Relaxed structures from a DFT study of an ordered monolayer of the alcohol C4H10O (R-OH → RO* + H*, R = butyl, H* on a surface anion) on bare Cu2O(111)

They can include metastable forms, forms that only their symmetry keeps from distorting, and reference structures, such as a clean host or a free molecule. Many lattices were held, and may come from another functional. Learned potentials proposed many of the starting structures, and made any amorphous part.

A slab (12 C, 32 Cu, 30 H and 19 O atoms), relaxed in rev-vdW-DF2 with the first 24 atoms held:
93
Lattice="0 10.3618 0 -5.9824 0 0 0 0 36" pbc="T T F"
O -2.482 1.739 1
O -5.474 6.92 1
Cu -1.04 2.603 1.627
Cu -4.031 7.784 1.627
Cu -2.604 0.077 1.687
Cu -3.858 2.662 1.716
Cu -5.595 5.258 1.687
Cu -0.867 7.843 1.716
O -5.477 3.472 2.111
O -2.486 8.653 2.111
Cu -2.011 4.684 2.224
Cu -5.002 9.865 2.224
O -0.15 0.395 3.472
O -3.141 5.576 3.472
Cu -5.933 3.676 3.914
Cu -2.941 8.857 3.914
Cu -4.649 1.229 4.211
Cu -1.657 1.218 4.158
Cu -4.649 6.399 4.158
Cu -1.658 6.41 4.211
Cu -3.211 3.872 4.253
Cu -0.219 9.053 4.253
O -3.14 2.11 4.836
O -0.149 7.291 4.836
O -0.244 3.841 5.775
O -3.222 9.01 5.774
Cu -0.229 2.122 6.531
Cu -4.737 4.696 6.534
Cu -1.726 4.706 6.535
Cu -3.224 7.296 6.541
Cu -4.704 9.88 6.518
Cu -1.736 9.872 6.527
Cu -3.186 2.149 6.669
Cu -0.217 7.239 6.685
O -0.227 0.375 7.231
O -3.236 5.561 7.256
O -3.232 2.217 8.507
O -0.269 7.238 8.539
Cu -3.274 0.395 8.896
Cu -1.674 3.133 8.947
Cu -4.702 8.197 8.899
Cu -1.808 8.206 8.925
Cu -4.787 3.121 8.969
Cu -0.208 0.66 9.071
Cu -0.244 5.468 9.125
Cu -3.224 5.663 9.122
O -3.263 9.079 9.651
O -0.241 3.795 9.918
H -0.287 2.202 10.843
O -0.275 1.201 10.951
O -3.079 5.803 11.023
H -2.362 1.032 11.148
H -3.406 8.626 11.14
H -2.972 3.795 11.395
H -3.318 6.698 11.47
C -1.446 0.765 11.712
H -1.385 10.028 11.741
C -3.356 4.693 11.913
H -4.449 4.578 12.024
H -5.624 7.953 11.96
O -3.534 8.149 12.042
H -0.749 4.313 12.387
H -5.008 9.571 12.403
C -4.843 8.486 12.545
H -0.879 6.013 12.784
H -1.469 2.463 13.024
C -1.48 1.365 13.101
C -1.136 5.006 13.157
H -3.629 1.299 13.322
C -2.66 4.875 13.251
H -0.568 1.078 13.657
C -2.738 0.896 13.842
H -3.073 5.752 13.78
H -2.806 10.16 13.753
H -2.926 3.996 13.868
C -4.937 8.124 14.019
H -4.751 7.043 14.143
H -1.11 7.902 14.149
H -0.528 9.544 14.412
C -0.464 4.747 14.506
H -5.356 4.884 14.459
C -0.307 8.487 14.635
H -4.128 8.643 14.565
H -0.653 3.717 14.851
C -2.769 1.293 15.317
H -0.856 5.427 15.28
H -2.747 2.387 15.448
H -3.682 0.92 15.81
H -1.903 0.878 15.858
C -0.342 8.282 16.149
H -0.098 7.243 16.421
H -1.335 8.514 16.566
H -5.589 8.934 16.65

A slab (12 C, 32 Cu, 30 H and 19 O atoms), relaxed in rev-vdW-DF2 with the first 24 atoms held:
93
Lattice="0 10.3618 0 -5.9824 0 0 0 0 36" pbc="T T F"
O -2.482 1.739 1
O -5.474 6.92 1
Cu -1.04 2.603 1.627
Cu -4.031 7.784 1.627
Cu -2.604 0.077 1.687
Cu -3.858 2.662 1.716
Cu -5.595 5.258 1.687
Cu -0.867 7.843 1.716
O -5.477 3.472 2.111
O -2.486 8.653 2.111
Cu -2.011 4.684 2.224
Cu -5.002 9.865 2.224
O -0.15 0.395 3.472
O -3.141 5.576 3.472
Cu -5.933 3.676 3.914
Cu -2.941 8.857 3.914
Cu -4.649 1.229 4.211
Cu -1.657 1.218 4.158
Cu -4.649 6.399 4.158
Cu -1.658 6.41 4.211
Cu -3.211 3.872 4.253
Cu -0.219 9.053 4.253
O -3.14 2.11 4.836
O -0.149 7.291 4.836
O -0.205 3.827 5.788
O -3.254 8.996 5.773
Cu -4.689 4.67 6.543
Cu -1.682 4.701 6.545
Cu -4.742 9.854 6.52
Cu -1.762 9.859 6.526
Cu -0.195 2.119 6.569
Cu -3.245 7.289 6.551
Cu -3.052 2.017 6.667
Cu -0.323 7.304 6.672
O -0.256 0.368 7.236
O -3.192 5.553 7.257
O -2.973 1.929 8.501
O -0.504 7.314 8.513
Cu -4.595 2.8 8.776
Cu -0.324 5.498 8.825
Cu -3.184 0.168 9.02
Cu -4.863 8.103 8.994
Cu -0.069 0.325 9.094
Cu -3.457 5.492 9.107
Cu -2.092 8.099 9.087
Cu -1.475 2.772 9.233
O -5.939 3.83 9.646
O -3.506 8.95 9.924
H -5.457 4.13 10.474
O -3.931 5.049 10.861
H -4.788 9.854 10.889
O -5.643 0.012 10.983
H -3.098 3.693 11.185
O -2.527 2.859 11.297
H -0.672 8.571 11.364
H -1.594 10.075 11.606
H -4.058 6.981 11.664
C -0.616 9.598 11.773
C -3.82 5.942 11.97
H -2.77 5.955 12.342
H -1.107 2.274 12.663
C -2.11 2.744 12.661
H -5.804 5.684 12.782
H -3.095 0.874 13.097
H -1.995 3.749 13.115
C -4.758 5.472 13.08
H -4.677 4.371 13.15
C -0.239 9.585 13.242
H -4.115 2.299 13.302
H -5.198 9.178 13.358
C -3.093 1.912 13.48
H -0.213 0.26 13.623
H -1.181 7.694 13.71
H -2.26 9.084 13.834
C -1.23 8.744 14.054
H -4.549 7.177 14.407
C -4.468 6.075 14.453
H -3.417 5.859 14.728
C -2.789 1.931 14.978
H -1.758 1.569 15.151
H -2.805 2.977 15.337
H -0.475 5.734 15.285
H -3.766 0.04 15.469
C -5.403 5.524 15.53
H -5.295 4.429 15.615
C -0.978 8.813 15.56
H -4.805 1.468 15.665
C -3.775 1.094 15.793
H -5.944 8.47 15.811
H -1.08 9.845 15.931
H -1.691 8.183 16.116
H -5.196 5.959 16.52
H -3.54 1.117 16.869

A slab (12 C, 32 Cu, 30 H and 19 O atoms), relaxed in rev-vdW-DF2 with the first 24 atoms held:
93
Lattice="0 10.3618 0 -5.9824 0 0 0 0 36" pbc="T T F"
O -2.482 1.739 1
O -5.474 6.92 1
Cu -1.04 2.603 1.627
Cu -4.031 7.784 1.627
Cu -2.604 0.077 1.687
Cu -3.858 2.662 1.716
Cu -5.595 5.258 1.687
Cu -0.867 7.843 1.716
O -5.477 3.472 2.111
O -2.486 8.653 2.111
Cu -2.011 4.684 2.224
Cu -5.002 9.865 2.224
O -0.15 0.395 3.472
O -3.141 5.576 3.472
Cu -5.933 3.676 3.914
Cu -2.941 8.857 3.914
Cu -4.649 1.229 4.211
Cu -1.657 1.218 4.158
Cu -4.649 6.399 4.158
Cu -1.658 6.41 4.211
Cu -3.211 3.872 4.253
Cu -0.219 9.053 4.253
O -3.14 2.11 4.836
O -0.149 7.291 4.836
O -0.232 3.838 5.776
O -3.23 9.023 5.772
Cu -0.22 2.122 6.537
Cu -4.724 4.699 6.528
Cu -1.711 4.713 6.526
Cu -3.226 7.312 6.54
Cu -4.715 9.881 6.521
Cu -1.746 9.878 6.53
Cu -3.167 2.133 6.672
Cu -0.23 7.254 6.685
O -0.238 0.374 7.236
O -3.22 5.572 7.235
O -3.199 2.212 8.51
O -0.28 7.266 8.538
Cu -4.76 3.164 8.886
Cu -4.702 8.239 8.86
Cu -3.225 0.414 8.979
Cu -1.65 3.121 8.977
Cu -1.812 8.217 8.978
Cu -0.151 0.677 9.069
Cu -0.241 5.49 9.11
Cu -3.255 5.643 9.098
O -3.271 9.087 9.695
O -0.202 3.813 9.894
H -0.066 2.29 10.791
O -5.947 1.29 10.904
O -3.217 5.758 11.008
H -3.706 8.581 11.094
H -3.084 3.739 11.307
H -3.61 6.621 11.409
C -3.511 4.608 11.839
H -1.803 1.195 11.908
H -4.605 4.469 11.896
O -4.062 8.044 11.898
H -0.804 10.072 11.9
C -0.771 0.806 12.012
H -0.906 4.128 12.601
H -1.119 5.869 12.613
H -3.277 9.592 13.045
C -3.462 8.503 13.116
C -2.877 4.753 13.212
C -1.362 4.952 13.179
C -0.145 1.214 13.336
H -5.96 2.307 13.339
H -2.476 8.01 13.268
H -5.13 0.742 13.418
H -3.123 3.838 13.788
H -3.35 5.59 13.759
H -4.678 7.127 14.216
H -5.328 8.762 14.152
C -4.39 8.191 14.278
C -1.013 0.825 14.534
H -1.991 1.337 14.456
H -1.231 10.104 14.492
C -0.77 5.023 14.586
H -5.652 5.061 14.57
H -1.127 5.919 15.122
H -1.065 4.145 15.185
C -3.776 8.475 15.649
H -2.814 7.935 15.738
H -3.529 9.549 15.731
C -0.357 1.16 15.873
H -5.379 0.632 15.984
H -0.152 2.238 15.958
H -0.998 0.871 16.721
H -5.672 8.578 16.726
H -4.901 6.978 16.764
C -4.701 8.061 16.794
H -4.264 8.296 17.776

A slab (32 Cu and 16 O atoms), relaxed in rev-vdW-DF2 with the first 24 atoms held:
48
Lattice="0 10.3618 0 -5.9824 0 0 0 0 36" pbc="T T F"
O -2.482 1.739 1
O -5.474 6.92 1
Cu -1.04 2.603 1.627
Cu -4.031 7.784 1.627
Cu -2.604 0.077 1.687
Cu -3.858 2.662 1.716
Cu -5.595 5.258 1.687
Cu -0.867 7.843 1.716
O -5.477 3.472 2.111
O -2.486 8.653 2.111
Cu -2.011 4.684 2.224
Cu -5.002 9.865 2.224
O -0.15 0.395 3.472
O -3.141 5.576 3.472
Cu -5.933 3.676 3.914
Cu -2.941 8.857 3.914
Cu -4.649 1.229 4.211
Cu -1.657 1.218 4.158
Cu -4.649 6.399 4.158
Cu -1.658 6.41 4.211
Cu -3.211 3.872 4.253
Cu -0.219 9.053 4.253
O -3.14 2.11 4.836
O -0.149 7.291 4.836
O -3.323 9.034 5.748
O -0.139 3.851 5.776
Cu -0.244 2.09 6.4
Cu -3.186 7.275 6.376
Cu -4.607 4.702 6.467
Cu -1.595 4.743 6.515
Cu -4.826 9.884 6.458
Cu -1.855 9.911 6.49
Cu -3.056 2.235 6.697
Cu -0.34 7.413 6.693
O -0.342 0.374 7.175
O -3.115 5.568 7.176
O -0.589 7.594 8.55
O -2.91 2.406 8.562
Cu -3.806 6.452 8.717
Cu -5.697 1.233 8.761
Cu -1.303 3.221 9.043
Cu -0.215 5.833 9.037
Cu -2.196 8.413 9.031
Cu -3.289 0.651 9.056
Cu -4.455 3.313 9.091
Cu -5.04 8.516 9.094
O -5.907 4.186 9.753
O -3.576 9.363 9.761

A slab (4 C, 16 Cu, 10 H and 9 O atoms), relaxed in rev-vdW-DF2 with the first 12 atoms held:
39
Lattice="2.9912 -5.1809 0 2.9912 5.1809 0 0 0 36" pbc="T T F"
O 3.5 1.739 1
Cu 1.951 -2.578 1.627
Cu 3.378 0.077 1.687
Cu 2.124 2.662 1.716
O 3.496 -1.709 2.111
Cu 0.98 -0.497 2.224
O 2.842 -4.786 3.472
Cu 3.041 -1.505 3.914
Cu 1.334 1.229 4.211
Cu 4.325 1.218 4.158
Cu 2.772 3.872 4.253
O 2.842 2.11 4.836
O 2.753 -1.359 5.772
Cu 2.758 -3.069 6.539
Cu 1.271 -0.496 6.521
Cu 4.249 -0.498 6.513
Cu 2.773 2.08 6.679
O 5.754 0.372 7.234
O 2.683 2.066 8.524
Cu 4.058 -2.27 8.91
Cu 2.61 0.248 8.917
Cu 4.238 2.971 9.034
Cu 5.483 0.187 9.07
O 2.703 -1.375 9.801
H 4.024 -0.574 10.781
O 4.936 -0.169 10.908
H 0.907 1.483 11.311
H 4.383 1.774 11.488
C 4.918 0.899 11.903
C 3.356 -3.925 12.251
H 2.968 -1.852 12.691
H 0.863 0.376 12.703
H 2.488 3.032 12.674
H 4.367 0.524 12.784
C 3.44 -2.72 13.189
C 1.892 2.793 13.571
H 2.847 -2.916 14.103
H 2.369 1.94 14.082
H 4.935 -1.523 14.252

A slab (4 C, 16 Cu, 10 H and 9 O atoms), relaxed in rev-vdW-DF2 with the first 12 atoms held:
39
Lattice="2.9912 -5.1809 0 2.9912 5.1809 0 0 0 36" pbc="T T F"
O 3.5 1.739 1
Cu 1.951 -2.578 1.627
Cu 3.378 0.077 1.687
Cu 2.124 2.662 1.716
O 3.496 -1.709 2.111
Cu 0.98 -0.497 2.224
O 2.842 -4.786 3.472
Cu 3.041 -1.505 3.914
Cu 1.334 1.229 4.211
Cu 4.325 1.218 4.158
Cu 2.772 3.872 4.253
O 2.842 2.11 4.836
O 2.75 -1.344 5.77
Cu 2.761 -3.059 6.52
Cu 1.276 -0.474 6.515
Cu 4.234 -0.488 6.518
Cu 2.787 2.119 6.683
O 5.744 0.378 7.201
O 2.725 2.178 8.531
Cu 1.275 -2.039 8.941
Cu 2.824 -4.529 9.035
Cu 4.179 -2.038 8.955
Cu 2.715 0.376 9.038
O 2.723 -1.298 9.821
O 2.827 -3.942 10.879
H 2.575 -2.978 10.853
H 4.22 0.027 11.488
H 3.403 3.958 11.502
C 5.139 0.461 11.916
H 1.887 0.624 12.332
C 3.114 4.57 12.38
H 2.745 -1.686 12.67
H 4.876 1.153 12.734
C 1.374 -0.038 13.051
H 2.577 3.896 13.075
C 2.338 -1.123 13.527
H 1.069 0.595 13.906
H 3.192 -0.693 14.073
H 1.836 -1.834 14.205

A slab (16 Cu and 8 O atoms), relaxed in rev-vdW-DF2 with the first 12 atoms held:
24
Lattice="2.9912 -5.1809 0 2.9912 5.1809 0 0 0 36" pbc="T T F"
O 3.5 1.739 1
Cu 1.951 -2.578 1.627
Cu 3.378 0.077 1.687
Cu 2.124 2.662 1.716
O 3.496 -1.709 2.111
Cu 0.98 -0.497 2.224
O 2.842 -4.786 3.472
Cu 3.041 -1.505 3.914
Cu 1.334 1.229 4.211
Cu 4.325 1.218 4.158
Cu 2.772 3.872 4.253
O 2.842 2.11 4.836
O 2.761 -1.392 5.767
Cu 4.277 -0.489 6.396
Cu 2.758 -3.102 6.516
Cu 1.263 -0.531 6.461
Cu 2.775 1.874 6.688
O 5.772 0.348 7.189
O 2.7 1.517 8.533
Cu 5.438 -0.779 8.687
Cu 2.801 -0.278 9.036
Cu 4.19 2.513 9.033
Cu 4.167 -2.768 9.101
O 2.699 -1.943 9.771
